Relaxed point defects in La3Cu3As4 (I-43d)

Each is one defect in a periodic cell, named by the atoms that it adds and removes. Nearby atoms may have rearranged, and its site needn't be the most stable one. Unless it was free, the lattice is the bulk crystal's, which may come from another functional.

La in place of one As atom (As31Cu24La25, charge +1, atomic moments summing to 0.5 μB), loosely relaxed in r2SCAN:
80
Lattice="-9.4392 -9.4392 0 -9.4392 0 -9.4392 0 -9.4392 -9.4392" pbc="T T T"
La -17.698 -17.638 -17.716
As -12.555 -11.091 -17.194
La -12.981 -14.172 -16.572
Cu -10.734 -9.354 -16.538
As -15.889 -15.893 -15.88
Cu -14.183 -11.848 -15.35
La -9.645 -7.115 -14.962
As -10.173 -13.454 -14.879
As -8.761 -10.13 -14.929
Cu -7.061 -8.347 -14.311
Cu -11.848 -15.363 -14.202
La -16.565 -13.012 -14.198
La -11.833 -10.689 -14.167
As -13.497 -13.494 -13.489
As -14.878 -10.181 -13.448
As -5.387 -10.174 -13.423
La -14.182 -16.562 -12.959
Cu -9.441 -11.835 -12.971
As -11.089 -17.205 -12.552
As -7.79 -6.39 -12.488
As -11.144 -7.783 -12.421
Cu -15.365 -14.175 -11.853
La -10.697 -14.163 -11.854
Cu -12.983 -9.471 -11.838
La -8.245 -9.436 -11.831
Cu -3.488 -9.442 -11.811
La -10.61 -4.694 -11.767
As -17.226 -12.549 -11.09
As -7.781 -12.438 -11.131
As -11.078 -11.089 -11.086
Cu -9.369 -16.54 -10.751
La -14.141 -11.85 -10.698
La -4.684 -11.746 -10.595
Cu -9.449 -7.091 -10.586
As -13.462 -14.874 -10.162
As -5.439 -8.717 -10.159
As -13.44 -5.4 -10.168
As -15.001 -8.754 -10.097
La -7.071 -15.01 -9.663
Cu -11.797 -12.988 -9.465
Cu -7.09 -10.595 -9.473
La -2.365 -8.214 -9.464
Cu -16.43 -10.789 -9.422
La -11.832 -8.245 -9.443
La -7.083 -5.891 -9.444
Cu -11.773 -3.504 -9.446
As -10.132 -14.955 -8.768
As -8.738 -8.731 -8.735
As -10.157 -5.423 -8.711
Cu -14.307 -7.07 -8.337
Cu -4.754 -7.087 -8.277
La -9.413 -11.828 -8.237
La -9.475 -2.332 -8.179
As -6.396 -12.519 -7.781
As -12.438 -11.14 -7.773
As -6.331 -3.118 -7.777
Cu -8.374 -14.37 -7.085
Cu -10.604 -9.44 -7.126
La -5.885 -9.446 -7.094
La -3.547 -4.756 -7.105
Cu -8.284 -4.736 -7.114
La -14.967 -9.591 -7.034
As -12.507 -7.773 -6.4
As -6.36 -6.364 -6.373
As -3.165 -7.778 -6.3
La -9.435 -7.079 -5.891
Cu -4.639 -2.459 -5.823
As -10.166 -13.463 -5.415
As -8.718 -10.16 -5.432
Cu -7.068 -8.264 -4.78
La -7.097 -3.562 -4.764
La -11.739 -10.6 -4.699
Cu -2.479 -5.815 -4.672
As -3.976 -3.964 -3.979
La -4.753 -7.09 -3.554
Cu -9.421 -11.81 -3.51
As -7.779 -6.29 -3.157
Cu -5.819 -4.612 -2.484
La -8.214 -9.447 -2.403
As -1.586 -1.603 -1.601

La in place of one As atom (As31Cu24La25, charge +5, atomic moments summing to 0.4 μB), loosely relaxed in r2SCAN:
80
Lattice="-9.4392 -9.4392 0 -9.4392 0 -9.4392 0 -9.4392 -9.4392" pbc="T T T"
La -17.657 -17.604 -17.62
As -12.537 -11.095 -17.236
La -12.975 -14.175 -16.557
Cu -10.817 -9.397 -16.428
As -15.901 -15.885 -15.893
Cu -14.19 -11.825 -15.355
As -8.747 -10.046 -15.088
As -10.155 -13.459 -14.868
La -9.601 -7.02 -14.849
Cu -7.041 -8.354 -14.362
Cu -11.834 -15.355 -14.197
La -16.557 -12.984 -14.192
La -11.824 -10.75 -14.163
As -13.491 -13.491 -13.485
As -14.861 -10.147 -13.452
As -5.418 -10.178 -13.438
La -14.187 -16.553 -12.977
Cu -9.451 -11.874 -12.959
As -11.101 -17.236 -12.543
As -7.784 -6.378 -12.469
As -11.144 -7.781 -12.406
Cu -12.919 -9.488 -11.901
Cu -15.363 -14.171 -11.845
La -10.709 -14.165 -11.843
Cu -3.54 -9.45 -11.844
La -8.267 -9.423 -11.842
La -10.613 -4.699 -11.774
As -7.793 -12.418 -11.15
As -17.24 -12.538 -11.085
As -11.062 -11.09 -11.09
Cu -9.419 -16.435 -10.792
La -14.115 -11.841 -10.734
La -4.683 -11.759 -10.61
Cu -9.454 -7.091 -10.575
As -5.45 -8.722 -10.151
As -13.438 -5.421 -10.17
As -13.458 -14.872 -10.144
As -15.128 -8.73 -10.031
La -7.021 -14.882 -9.623
Cu -11.822 -12.972 -9.48
Cu -7.102 -10.595 -9.499
La -2.447 -8.25 -9.504
Cu -11.785 -3.54 -9.459
Cu -16.371 -10.848 -9.432
La -11.835 -8.258 -9.432
La -7.076 -5.924 -9.439
As -10.065 -15.057 -8.744
As -8.745 -8.741 -8.738
As -10.155 -5.436 -8.712
Cu -14.329 -7.045 -8.347
La -9.491 -2.435 -8.252
La -9.415 -11.821 -8.249
Cu -4.742 -7.088 -8.216
As -6.388 -12.502 -7.781
As -12.422 -11.151 -7.784
As -6.36 -3.09 -7.754
Cu -8.363 -14.347 -7.069
Cu -10.606 -9.446 -7.126
La -5.936 -9.45 -7.097
Cu -8.256 -4.766 -7.098
La -3.537 -4.739 -7.109
La -14.855 -9.589 -7.019
As -12.494 -7.768 -6.386
As -3.083 -7.761 -6.36
As -6.367 -6.361 -6.344
La -9.442 -7.088 -5.901
Cu -4.646 -2.475 -5.809
As -10.169 -13.434 -5.414
As -8.712 -10.156 -5.431
Cu -7.064 -8.251 -4.762
La -7.091 -3.563 -4.76
La -11.743 -10.605 -4.702
Cu -2.503 -5.825 -4.692
As -3.971 -3.972 -3.979
Cu -9.424 -11.814 -3.517
La -4.745 -7.086 -3.528
As -7.768 -6.349 -3.097
Cu -5.826 -4.637 -2.509
La -8.266 -9.455 -2.435
As -1.597 -1.605 -1.606

La in place of one As atom (As31Cu24La25, charge -1, atomic moments summing to 0.6 μB), loosely relaxed in r2SCAN:
80
Lattice="-9.4392 -9.4392 0 -9.4392 0 -9.4392 0 -9.4392 -9.4392" pbc="T T T"
La -17.71 -17.7 -17.712
As -12.568 -11.082 -17.187
La -12.979 -14.18 -16.574
Cu -10.767 -9.353 -16.519
As -15.882 -15.868 -15.884
Cu -14.179 -11.845 -15.341
La -9.658 -7.082 -15.01
As -10.174 -13.445 -14.873
As -8.766 -10.124 -14.933
Cu -7.075 -8.317 -14.322
Cu -11.839 -15.349 -14.198
La -16.562 -12.995 -14.196
La -11.826 -10.689 -14.156
As -13.487 -13.483 -13.483
As -14.865 -10.168 -13.44
As -5.405 -10.156 -13.431
La -14.177 -16.552 -12.977
Cu -9.435 -11.813 -12.952
As -11.083 -17.189 -12.547
As -7.788 -6.374 -12.498
As -11.122 -7.765 -12.436
Cu -15.353 -14.171 -11.855
La -10.693 -14.147 -11.839
Cu -12.956 -9.446 -11.837
La -8.253 -9.417 -11.835
Cu -3.492 -9.436 -11.809
La -10.604 -4.678 -11.756
As -17.199 -12.551 -11.089
As -7.778 -12.418 -11.12
As -11.081 -11.062 -11.072
Cu -9.37 -16.52 -10.748
La -14.147 -11.82 -10.686
La -4.692 -11.741 -10.579
Cu -9.449 -7.079 -10.576
As -13.455 -14.866 -10.168
As -5.432 -8.702 -10.161
As -13.435 -5.401 -10.164
As -14.936 -8.765 -10.136
La -7.088 -14.97 -9.622
Cu -11.791 -12.958 -9.459
Cu -7.093 -10.564 -9.463
La -2.328 -8.193 -9.453
Cu -16.526 -10.752 -9.377
La -11.843 -8.224 -9.436
La -7.08 -5.869 -9.44
Cu -11.776 -3.481 -9.443
As -10.135 -14.931 -8.775
As -8.738 -8.717 -8.727
As -10.165 -5.41 -8.705
Cu -14.33 -7.071 -8.356
Cu -4.748 -7.074 -8.274
La -9.416 -11.811 -8.238
La -9.45 -2.297 -8.159
As -6.393 -12.49 -7.781
As -12.451 -11.119 -7.78
As -6.302 -3.156 -7.779
Cu -8.379 -14.344 -7.072
La -15.041 -9.616 -7.093
Cu -10.607 -9.432 -7.122
La -5.878 -9.432 -7.085
Cu -8.292 -4.746 -7.102
La -3.544 -4.742 -7.101
As -12.504 -7.779 -6.383
As -6.368 -6.362 -6.359
As -3.183 -7.766 -6.276
La -9.434 -7.082 -5.862
Cu -4.646 -2.44 -5.817
As -10.173 -13.43 -5.405
As -8.714 -10.149 -5.41
Cu -7.059 -8.268 -4.755
La -7.101 -3.554 -4.76
La -11.745 -10.577 -4.702
Cu -2.481 -5.802 -4.65
As -3.985 -3.952 -3.971
Cu -9.425 -11.791 -3.487
La -4.755 -7.083 -3.518
As -7.778 -6.277 -3.138
Cu -5.832 -4.605 -2.479
La -8.176 -9.451 -2.328
As -1.599 -1.59 -1.59

La in place of one Cu atom (As32Cu23La25, charge +2), loosely relaxed in r2SCAN:
80
Lattice="-9.4392 -9.4392 0 -9.4392 0 -9.4392 0 -9.4392 -9.4392" pbc="T T T"
As -18.163 -18.17 -18.156
As -12.507 -11.072 -17.223
Cu -10.617 -9.434 -16.559
La -13.04 -14.09 -16.527
As -15.843 -15.785 -15.822
Cu -14.164 -11.758 -15.308
La -9.453 -7.09 -15.34
As -10.159 -13.414 -14.857
As -8.722 -10.15 -14.878
Cu -11.86 -15.251 -14.151
La -16.505 -13.028 -14.169
La -11.788 -10.595 -14.177
Cu -7.056 -8.23 -14.215
As -13.458 -13.411 -13.428
As -5.425 -10.153 -13.448
As -14.839 -10.141 -13.419
Cu -9.462 -11.79 -12.954
La -14.167 -16.511 -12.946
As -11.094 -17.253 -12.535
As -11.072 -7.78 -12.526
As -7.78 -6.348 -12.534
La -8.195 -9.428 -11.869
La -10.635 -14.177 -11.815
Cu -15.336 -14.144 -11.817
Cu -12.959 -9.464 -11.824
Cu -3.532 -9.448 -11.805
La -10.61 -4.723 -11.811
As -17.214 -12.533 -11.058
As -7.778 -12.509 -11.104
As -11.087 -11.094 -11.077
Cu -9.392 -7.045 -10.695
Cu -9.447 -16.553 -10.633
La -14.162 -11.803 -10.644
La -4.696 -11.8 -10.573
As -13.466 -14.899 -10.167
As -5.413 -8.747 -10.166
As -14.862 -8.73 -10.133
As -13.461 -5.416 -10.146
La -11.859 -8.07 -9.592
Cu -11.845 -13.074 -9.502
Cu -7.045 -10.606 -9.5
La -7.07 -5.886 -9.472
La -7.098 -15.342 -9.446
Cu -16.51 -10.653 -9.418
La -2.355 -8.266 -9.449
Cu -11.752 -3.558 -9.44
As -8.656 -8.672 -8.896
As -10.172 -14.908 -8.753
As -10.148 -5.455 -8.714
La -9.387 -11.952 -8.514
Cu -4.73 -7.134 -8.274
Cu -14.207 -7.043 -8.252
La -9.433 -2.365 -8.242
As -12.6 -11.244 -7.874
As -6.386 -12.503 -7.788
As -6.373 -3.099 -7.771
Cu -8.304 -14.175 -7.082
La -5.919 -9.453 -7.081
La -15.343 -9.437 -7.092
La -3.613 -4.77 -7.101
Cu -8.251 -4.724 -7.107
La -10.62 -9.44 -7.005
As -3.084 -7.802 -6.368
As -6.367 -6.38 -6.371
As -12.634 -7.594 -6.308
Cu -4.765 -2.384 -5.906
La -9.358 -6.892 -5.673
As -10.153 -13.434 -5.427
As -8.599 -10.234 -5.241
Cu -2.362 -5.89 -4.769
Cu -7.013 -8.258 -4.705
La -7.095 -3.515 -4.724
La -11.868 -10.88 -4.534
As -4.028 -4.022 -4.009
La -4.704 -7.077 -3.533
Cu -9.371 -11.847 -3.445
As -7.772 -6.367 -3.047
Cu -5.899 -4.696 -2.375
La -8.175 -9.448 -2.31
As -1.623 -1.677 -1.606

La in place of one Cu atom (As32Cu23La25, charge +1, atomic moments summing to 0.6 μB), loosely relaxed in r2SCAN:
80
Lattice="-9.4392 -9.4392 0 -9.4392 0 -9.4392 0 -9.4392 -9.4392" pbc="T T T"
As -18.167 -18.17 -18.15
As -12.505 -11.071 -17.227
Cu -10.618 -9.437 -16.559
La -13.047 -14.084 -16.533
As -15.85 -15.778 -15.831
Cu -14.169 -11.746 -15.314
La -9.451 -7.086 -15.342
As -10.168 -13.423 -14.859
As -8.725 -10.151 -14.88
Cu -11.866 -15.245 -14.156
La -16.512 -13.021 -14.176
La -11.791 -10.595 -14.168
Cu -7.052 -8.229 -14.226
As -5.416 -10.157 -13.458
As -13.468 -13.41 -13.432
As -14.826 -10.134 -13.406
La -14.164 -16.516 -12.952
Cu -9.462 -11.795 -12.957
As -11.09 -17.237 -12.525
As -11.067 -7.783 -12.521
As -7.772 -6.349 -12.532
La -8.179 -9.434 -11.878
La -10.639 -14.174 -11.812
Cu -15.339 -14.145 -11.815
Cu -12.934 -9.455 -11.795
Cu -3.507 -9.451 -11.84
La -10.621 -4.73 -11.813
As -17.213 -12.53 -11.059
As -7.775 -12.509 -11.111
As -11.083 -11.097 -11.078
Cu -9.385 -7.052 -10.702
Cu -9.448 -16.543 -10.621
La -14.161 -11.798 -10.634
La -4.679 -11.803 -10.61
As -13.471 -14.895 -10.164
As -5.398 -8.751 -10.178
As -14.851 -8.725 -10.127
As -13.47 -5.414 -10.145
Cu -11.849 -13.071 -9.489
Cu -7.026 -10.62 -9.527
La -2.359 -8.271 -9.456
La -11.824 -8.072 -9.531
La -7.076 -5.888 -9.451
La -7.11 -15.316 -9.443
Cu -16.509 -10.65 -9.408
Cu -11.753 -3.552 -9.447
As -8.611 -8.687 -8.922
As -10.177 -14.896 -8.743
As -10.151 -5.45 -8.725
La -9.407 -11.883 -8.51
Cu -4.729 -7.14 -8.272
Cu -14.213 -7.029 -8.261
La -9.432 -2.372 -8.24
As -6.394 -12.498 -7.794
As -12.624 -11.263 -7.837
As -6.392 -3.114 -7.765
Cu -8.325 -14.152 -7.084
La -15.319 -9.443 -7.089
La -5.941 -9.448 -7.085
Cu -8.278 -4.752 -7.087
La -3.624 -4.777 -7.093
La -10.613 -9.437 -7.027
As -3.08 -7.809 -6.37
As -6.375 -6.386 -6.359
As -12.662 -7.586 -6.316
Cu -4.768 -2.407 -5.895
La -9.392 -6.957 -5.668
As -10.158 -13.441 -5.423
As -8.58 -10.211 -5.238
Cu -2.362 -5.898 -4.766
Cu -7.005 -8.249 -4.687
La -7.106 -3.541 -4.72
La -11.84 -10.874 -4.614
As -4.034 -4.033 -4.005
La -4.692 -7.078 -3.506
Cu -9.372 -11.84 -3.447
As -7.768 -6.367 -3.037
Cu -5.901 -4.705 -2.371
La -8.173 -9.442 -2.303
As -1.619 -1.668 -1.624

Cu in place of one As atom (As31Cu25La24, charge +2), relaxed in r2SCAN:
80
Lattice="-9.4392 -9.4392 0 -9.4392 0 -9.4392 0 -9.4392 -9.4392" pbc="T T T"
Cu -18.196 -18.202 -18.208
As -12.49 -11.082 -17.223
La -12.986 -14.155 -16.537
Cu -10.647 -9.423 -16.47
As -15.884 -15.877 -15.876
Cu -14.171 -11.804 -15.33
La -9.468 -7.047 -15.191
As -8.711 -10.1 -14.951
As -10.147 -13.457 -14.866
Cu -11.82 -15.339 -14.19
La -16.537 -12.98 -14.175
La -11.812 -10.637 -14.155
Cu -7.057 -8.278 -14.192
As -13.466 -13.46 -13.46
As -5.415 -10.152 -13.43
As -14.867 -10.134 -13.448
La -14.162 -16.529 -12.967
Cu -9.433 -11.82 -13.002
As -11.084 -17.231 -12.502
As -11.106 -7.78 -12.474
As -7.794 -6.379 -12.494
Cu -15.356 -14.166 -11.834
La -10.63 -14.146 -11.819
Cu -12.982 -9.451 -11.835
Cu -3.529 -9.457 -11.822
La -8.285 -9.437 -11.816
La -10.617 -4.714 -11.793
As -17.233 -12.506 -11.085
As -7.789 -12.484 -11.112
As -11.078 -11.085 -11.095
La -14.125 -11.825 -10.667
Cu -9.453 -16.46 -10.643
La -4.704 -11.789 -10.605
Cu -9.439 -7.08 -10.596
As -13.45 -14.869 -10.137
As -14.967 -8.719 -10.105
As -5.423 -8.727 -10.142
As -13.435 -5.414 -10.141
La -7.054 -15.207 -9.492
Cu -11.776 -12.982 -9.451
Cu -16.439 -10.692 -9.466
Cu -7.088 -10.613 -9.485
La -2.405 -8.261 -9.455
La -11.826 -8.248 -9.448
La -7.07 -5.905 -9.444
Cu -11.763 -3.528 -9.449
As -10.098 -14.939 -8.72
As -8.731 -8.732 -8.731
As -10.149 -5.427 -8.721
Cu -14.206 -7.075 -8.271
La -9.425 -11.802 -8.249
Cu -4.723 -7.08 -8.217
La -9.438 -2.387 -8.224
As -6.377 -12.504 -7.784
As -12.487 -11.1 -7.792
As -6.37 -3.055 -7.776
Cu -8.281 -14.202 -7.092
Cu -10.618 -9.432 -7.126
La -5.92 -9.45 -7.094
Cu -8.252 -4.757 -7.093
La -3.518 -4.723 -7.084
La -15.208 -9.479 -7.047
As -12.511 -7.783 -6.38
As -3.042 -7.775 -6.368
As -6.364 -6.361 -6.355
La -9.445 -7.089 -5.893
Cu -4.68 -2.392 -5.877
As -10.155 -13.434 -5.414
As -8.716 -10.141 -5.418
La -11.776 -10.61 -4.726
Cu -7.053 -8.24 -4.745
Cu -2.404 -5.876 -4.712
La -7.072 -3.544 -4.738
As -4 -3.988 -3.999
Cu -9.428 -11.801 -3.511
La -4.722 -7.067 -3.523
As -7.775 -6.372 -3.057
La -8.254 -9.433 -2.392
Cu -5.873 -4.682 -2.414
As -1.614 -1.622 -1.615

Cu in place of one As atom (As31Cu25La24, charge -2), loosely relaxed in r2SCAN:
80
Lattice="-9.4392 -9.4392 0 -9.4392 0 -9.4392 0 -9.4392 -9.4392" pbc="T T T"
Cu -18.262 -18.269 -18.266
As -12.527 -11.089 -17.185
La -12.971 -14.165 -16.553
Cu -10.639 -9.38 -16.543
As -15.89 -15.893 -15.885
Cu -14.167 -11.831 -15.332
La -9.516 -7.114 -15.308
As -8.736 -10.156 -14.862
As -10.16 -13.45 -14.84
Cu -11.831 -15.339 -14.185
La -16.545 -12.988 -14.173
La -11.789 -10.645 -14.165
Cu -7.07 -8.289 -14.211
As -13.472 -13.47 -13.471
As -14.842 -10.162 -13.444
As -5.415 -10.151 -13.432
La -14.16 -16.546 -12.97
Cu -9.421 -11.807 -12.937
As -11.082 -17.193 -12.515
As -11.068 -7.764 -12.496
As -7.785 -6.373 -12.503
Cu -15.339 -14.16 -11.845
La -10.657 -14.16 -11.797
Cu -12.941 -9.431 -11.819
La -8.239 -9.434 -11.807
Cu -3.485 -9.438 -11.775
La -10.589 -4.697 -11.782
As -17.194 -12.523 -11.08
As -7.778 -12.498 -11.07
As -11.076 -11.078 -11.075
La -14.156 -11.788 -10.65
Cu -9.397 -16.531 -10.629
La -4.693 -11.775 -10.573
Cu -9.419 -7.076 -10.591
As -13.448 -14.845 -10.15
As -14.875 -8.744 -10.154
As -5.415 -8.718 -10.147
As -13.438 -5.414 -10.143
La -7.112 -15.318 -9.513
Cu -7.085 -10.608 -9.453
Cu -11.781 -12.937 -9.436
Cu -16.548 -10.638 -9.408
La -11.805 -8.241 -9.444
La -2.276 -8.18 -9.407
La -7.069 -5.853 -9.435
Cu -11.738 -3.491 -9.435
As -10.153 -14.877 -8.74
As -8.722 -8.717 -8.714
As -10.15 -5.414 -8.709
Cu -14.198 -7.094 -8.28
Cu -4.725 -7.07 -8.263
La -9.432 -11.797 -8.227
La -9.408 -2.269 -8.158
As -6.376 -12.513 -7.775
As -12.503 -11.069 -7.76
As -6.332 -3.117 -7.759
Cu -8.292 -14.209 -7.104
La -15.317 -9.514 -7.126
Cu -10.608 -9.406 -7.097
La -5.871 -9.436 -7.083
Cu -8.288 -4.74 -7.087
La -3.532 -4.71 -7.09
As -12.515 -7.78 -6.372
As -6.365 -6.37 -6.357
As -3.123 -7.761 -6.311
Cu -4.692 -2.373 -5.852
La -9.427 -7.078 -5.839
As -10.149 -13.439 -5.415
As -8.715 -10.141 -5.397
La -11.775 -10.577 -4.706
Cu -7.041 -8.274 -4.731
Cu -2.379 -5.851 -4.705
La -7.08 -3.554 -4.727
As -3.992 -3.977 -3.978
Cu -9.417 -11.763 -3.483
La -4.715 -7.076 -3.53
As -7.77 -6.321 -3.096
Cu -5.867 -4.671 -2.381
La -8.17 -9.411 -2.274
As -1.605 -1.616 -1.602

Cu in place of one As atom (As31Cu25La24, charge -1, atomic moments summing to 0.5 μB), relaxed in r2SCAN:
80
Lattice="-9.4392 -9.4392 0 -9.4392 0 -9.4392 0 -9.4392 -9.4392" pbc="T T T"
Cu -18.285 -18.253 -18.208
As -12.529 -11.091 -17.187
La -12.969 -14.166 -16.55
Cu -10.658 -9.371 -16.542
As -15.885 -15.895 -15.878
Cu -14.165 -11.833 -15.329
La -9.51 -7.114 -15.276
As -8.732 -10.146 -14.878
As -10.153 -13.449 -14.845
Cu -11.823 -15.343 -14.188
La -16.541 -12.991 -14.167
La -11.791 -10.643 -14.163
Cu -7.068 -8.289 -14.205
As -13.464 -13.469 -13.465
As -14.85 -10.159 -13.436
As -5.41 -10.15 -13.428
La -14.162 -16.538 -12.964
Cu -9.418 -11.81 -12.949
As -11.08 -17.212 -12.511
As -11.072 -7.768 -12.489
As -7.784 -6.37 -12.497
Cu -15.335 -14.154 -11.835
La -10.644 -14.157 -11.805
Cu -12.939 -9.441 -11.812
La -8.249 -9.432 -11.808
Cu -3.495 -9.446 -11.787
La -10.592 -4.701 -11.782
As -17.2 -12.502 -11.074
As -7.775 -12.499 -11.078
As -11.069 -11.089 -11.077
Cu -9.425 -16.492 -10.647
La -14.146 -11.792 -10.637
La -4.695 -11.779 -10.578
Cu -9.424 -7.076 -10.588
As -14.875 -8.737 -10.153
As -13.448 -14.854 -10.141
As -5.421 -8.72 -10.143
As -13.436 -5.415 -10.145
La -7.079 -15.284 -9.498
Cu -7.087 -10.606 -9.458
Cu -11.773 -12.964 -9.439
Cu -16.521 -10.601 -9.429
La -11.805 -8.247 -9.444
La -2.336 -8.203 -9.409
La -7.076 -5.85 -9.439
Cu -11.745 -3.498 -9.435
As -10.123 -14.909 -8.726
As -8.724 -8.72 -8.715
As -10.152 -5.411 -8.709
Cu -14.193 -7.096 -8.278
La -9.426 -11.802 -8.234
Cu -4.745 -7.063 -8.246
La -9.414 -2.254 -8.188
As -6.379 -12.514 -7.774
As -12.491 -11.087 -7.766
As -6.342 -3.087 -7.773
Cu -8.285 -14.214 -7.093
La -15.286 -9.504 -7.103
Cu -10.61 -9.418 -7.103
La -5.88 -9.442 -7.08
Cu -8.289 -4.719 -7.099
La -3.535 -4.719 -7.081
As -12.512 -7.787 -6.371
As -6.373 -6.355 -6.359
As -3.125 -7.765 -6.31
La -9.43 -7.076 -5.871
Cu -4.686 -2.378 -5.858
As -10.149 -13.44 -5.416
As -8.713 -10.141 -5.404
La -11.77 -10.592 -4.709
Cu -7.043 -8.257 -4.741
Cu -2.383 -5.854 -4.703
La -7.077 -3.55 -4.731
As -3.993 -3.982 -3.982
Cu -9.418 -11.771 -3.49
La -4.706 -7.083 -3.52
As -7.766 -6.34 -3.085
Cu -5.865 -4.677 -2.392
La -8.174 -9.412 -2.319
As -1.607 -1.616 -1.603

Cu in place of one La atom (As32Cu25La23, charge -2), relaxed in r2SCAN:
80
Lattice="-9.4392 -9.4392 0 -9.4392 0 -9.4392 0 -9.4392 -9.4392" pbc="T T T"
As -18.311 -18.098 -18.136
As -12.53 -11.094 -17.216
La -12.954 -14.16 -16.506
Cu -10.698 -9.427 -16.526
As -15.822 -15.907 -15.852
Cu -14.206 -11.811 -15.318
Cu -6.682 -8.94 -15.265
La -9.324 -7.179 -15.232
As -8.822 -10.228 -14.895
As -10.17 -13.472 -14.815
La -16.569 -13.024 -14.156
Cu -11.879 -15.359 -14.131
La -11.824 -10.678 -14.148
As -5.454 -10.201 -13.471
As -13.516 -13.48 -13.444
As -14.881 -10.157 -13.407
La -14.368 -16.606 -13.181
Cu -9.443 -11.842 -12.94
As -11.171 -17.226 -12.498
As -11.064 -7.816 -12.485
As -7.811 -6.333 -12.449
La -8.166 -9.38 -11.981
Cu -15.323 -14.166 -11.803
La -10.731 -14.17 -11.788
Cu -12.973 -9.514 -11.772
Cu -3.572 -9.43 -11.836
La -10.622 -4.736 -11.796
As -17.281 -12.543 -11.139
As -7.794 -12.489 -11.095
As -11.129 -11.124 -11.066
Cu -9.487 -16.525 -10.634
La -4.711 -11.816 -10.57
Cu -9.392 -7.099 -10.607
La -14.354 -11.739 -10.458
As -5.452 -8.73 -10.161
As -13.502 -14.822 -10.087
As -14.858 -8.717 -10.058
As -13.454 -5.44 -10.08
Cu -7.113 -10.574 -9.533
La -7.115 -15.343 -9.415
Cu -11.868 -12.973 -9.445
La -11.747 -8.189 -9.448
La -2.425 -8.207 -9.444
La -7.099 -5.859 -9.421
Cu -11.766 -3.533 -9.434
As -10.204 -14.847 -8.722
As -8.708 -8.729 -8.749
As -10.143 -5.411 -8.707
Cu -16.304 -10.045 -8.501
La -9.429 -11.806 -8.314
La -9.384 -2.299 -8.335
Cu -14.205 -7.061 -8.185
Cu -4.745 -7.038 -8.199
As -6.399 -12.511 -7.769
As -12.414 -11.127 -7.757
Cu -14.028 -9.377 -7.756
As -6.436 -3.044 -7.768
Cu -8.321 -14.199 -7.09
Cu -10.554 -9.43 -7.078
La -5.951 -9.439 -7.074
Cu -8.325 -4.713 -7.045
La -3.609 -4.638 -6.973
As -12.464 -7.805 -6.369
As -3.097 -7.776 -6.336
As -6.407 -6.361 -6.332
Cu -5.1 -1.751 -6.252
La -9.452 -7.088 -5.779
As -10.18 -13.505 -5.416
As -8.739 -10.149 -5.359
La -11.891 -10.693 -4.751
Cu -2.336 -5.969 -4.728
La -7.008 -3.52 -4.717
Cu -7.084 -8.291 -4.643
As -3.985 -4.097 -3.927
Cu -9.492 -11.792 -3.548
La -4.696 -7.105 -3.481
As -7.794 -6.411 -3.009
Cu -5.903 -4.74 -2.327
La -8.198 -9.524 -2.195
As -1.671 -1.651 -1.656

Cu in place of one La atom (As32Cu25La23, charge -3, atomic moments summing to 0.6 μB), loosely relaxed in r2SCAN:
80
Lattice="-9.4392 -9.4392 0 -9.4392 0 -9.4392 0 -9.4392 -9.4392" pbc="T T T"
As -18.314 -18.097 -18.13
As -12.527 -11.096 -17.216
La -12.943 -14.163 -16.51
Cu -10.696 -9.43 -16.527
As -15.833 -15.879 -15.846
Cu -6.616 -8.97 -15.394
Cu -14.207 -11.813 -15.329
La -9.3 -7.188 -15.226
As -8.814 -10.24 -14.907
As -10.163 -13.48 -14.813
La -16.567 -13.023 -14.153
Cu -11.883 -15.366 -14.13
La -11.821 -10.684 -14.148
As -5.453 -10.216 -13.46
As -13.509 -13.483 -13.45
As -14.88 -10.171 -13.402
La -14.383 -16.627 -13.199
Cu -9.435 -11.845 -12.947
As -11.171 -17.229 -12.495
As -11.052 -7.814 -12.492
As -7.802 -6.324 -12.449
La -8.148 -9.372 -12.01
Cu -15.302 -14.169 -11.801
La -10.732 -14.168 -11.787
Cu -12.977 -9.523 -11.773
Cu -3.567 -9.434 -11.833
La -10.617 -4.736 -11.797
As -17.281 -12.549 -11.148
As -7.789 -12.489 -11.101
As -11.126 -11.126 -11.07
Cu -9.491 -16.527 -10.631
La -4.702 -11.821 -10.578
Cu -9.391 -7.103 -10.607
La -14.381 -11.723 -10.42
As -5.445 -8.726 -10.162
As -13.5 -14.814 -10.079
As -14.847 -8.715 -10.058
As -13.451 -5.446 -10.087
Cu -7.106 -10.567 -9.543
La -11.759 -8.198 -9.451
La -7.114 -15.344 -9.411
Cu -11.873 -12.969 -9.443
La -2.435 -8.199 -9.437
La -7.099 -5.861 -9.418
Cu -11.759 -3.531 -9.435
As -8.707 -8.733 -8.759
As -10.207 -14.844 -8.717
As -10.145 -5.421 -8.707
Cu -16.297 -10.001 -8.358
La -9.429 -11.802 -8.327
La -9.366 -2.308 -8.342
Cu -14.207 -7.029 -8.183
Cu -4.746 -7.015 -8.177
As -6.4 -12.505 -7.78
As -12.423 -11.11 -7.774
As -6.47 -3.082 -7.781
Cu -14.049 -9.337 -7.75
Cu -8.324 -14.187 -7.087
Cu -10.555 -9.436 -7.077
La -5.948 -9.432 -7.07
Cu -8.334 -4.741 -7.031
La -3.63 -4.597 -6.955
As -12.462 -7.805 -6.37
As -3.091 -7.772 -6.337
As -6.413 -6.368 -6.313
Cu -5.19 -1.681 -6.313
La -9.453 -7.105 -5.764
As -10.185 -13.497 -5.415
As -8.746 -10.155 -5.357
La -11.931 -10.719 -4.766
Cu -2.323 -5.975 -4.739
La -6.981 -3.514 -4.728
Cu -7.082 -8.306 -4.626
As -3.978 -4.121 -3.907
Cu -9.5 -11.789 -3.552
La -4.687 -7.114 -3.47
As -7.795 -6.421 -2.999
Cu -5.911 -4.746 -2.325
La -8.192 -9.538 -2.165
As -1.669 -1.65 -1.66
